Relaxed crystal structures

Ca4Nb2O9 (P21/c), relaxed in r2SCAN:
{"group": "P2_1/c", "cell": {"a": 9.82, "b": 5.522, "c": 17.381, "beta": 125.57}, "sites": [["Ca", "2a", 0, 0, 0], ["Ca", "2d", 0.5, 0, 0.5], ["Nb", "4e", 0.9941, 0.4918, 0.1621], ["Nb", "4e", 0.5025, -0.0103, 0.1629], ["Ca", "4e", 0.2614, 0.4796, 0.1083], ["Ca", "4e", 0.2301, 0.4835, 0.4262], ["Ca", "4e", 0.2544, 0.4978, 0.7705], ["O", "4e", 0.2451, 0.5926, 0.2342], ["O", "4e", 0.2752, 0.616, 0.5754], ["O", "4e", 0.2302, 0.6183, 0.8934], ["O", "4e", 0.0587, 0.2019, 0.1291], ["O", "4e", 0.0685, 0.1699, 0.4485], ["O", "4e", 0.0441, 0.2133, 0.7825], ["O", "4e", 0.4529, 0.2005, 0.2502], ["O", "4e", 0.4584, 0.2096, 0.5974], ["O", "4e", 0.418, 0.1778, 0.8989]]}
